Relaxed point defects in GaSnO2 (R-3m)

Each is one defect in a periodic cell, named by the atoms that it adds and removes. Nearby atoms may have rearranged, and its site needn't be the most stable one. Unless it was free, the lattice is the bulk crystal's, which may come from another functional.

One Ga vacancy (Ga15O32Sn16), relaxed in r2SCAN:
63
Lattice="6.0929 -3.5177 -6.5991 0 7.0354 -6.5991 6.0929 3.5177 6.5991" pbc="T T T"
O 6.093 0.016 -7.642
O 4.577 2.642 -7.609
O 7.609 2.642 -7.609
O 3.06 5.269 -7.642
O 6.093 5.269 -7.609
O 9.125 5.269 -7.642
Ga 4.59 -0.914 -6.599
Ga 3.046 1.759 -6.599
Ga 6.093 1.766 -6.622
Ga 1.503 4.432 -6.599
Ga 4.576 4.394 -6.622
Ga 7.61 4.394 -6.622
O 4.561 0.9 -5.592
O 7.625 0.9 -5.592
O 3.06 3.5 -5.592
O 6.093 3.518 -5.575
O 9.126 3.5 -5.592
O 4.592 6.153 -5.592
O 7.594 6.153 -5.592
O 6.093 -1.513 -5.522
O 1.736 6.033 -5.522
O 10.449 6.033 -5.522
Sn 6.093 -1.757 -3.45
Sn 1.525 6.155 -3.45
Sn 10.66 6.155 -3.45
Sn 3.046 -1.759 -3.3
Sn 4.57 0.879 -3.3
Sn 7.616 0.879 -3.3
Sn 0 3.518 -3.3
Sn 3.046 3.518 -3.3
Sn 6.093 3.518 -3.3
Sn 9.139 3.518 -3.3
Sn 4.57 6.156 -3.3
Sn 7.616 6.156 -3.3
Sn 1.525 0.881 -3.149
Sn 10.66 0.881 -3.149
Sn 6.093 8.792 -3.149
O 1.736 1.003 -1.077
O 10.449 1.003 -1.077
O 6.093 8.548 -1.077
O 4.592 0.882 -1.007
O 7.594 0.882 -1.007
O 3.06 3.535 -1.007
O 6.093 3.518 -1.024
O 9.126 3.535 -1.007
O 4.561 6.135 -1.007
O 7.625 6.135 -1.007
Ga 3.006 0 0
Ga 6.093 0 0
Ga 9.179 0 0
Ga 1.503 2.604 0
Ga 4.576 2.642 0.023
Ga 7.61 2.642 0.023
Ga 3.046 5.277 0
Ga 6.093 5.27 0.023
Ga 4.59 7.95 0
O 3.06 1.767 1.043
O 6.093 1.767 1.01
O 9.125 1.767 1.043
O 4.577 4.393 1.01
O 7.609 4.393 1.01
O 6.093 7.019 1.043
Sn 3.046 1.759 3.3
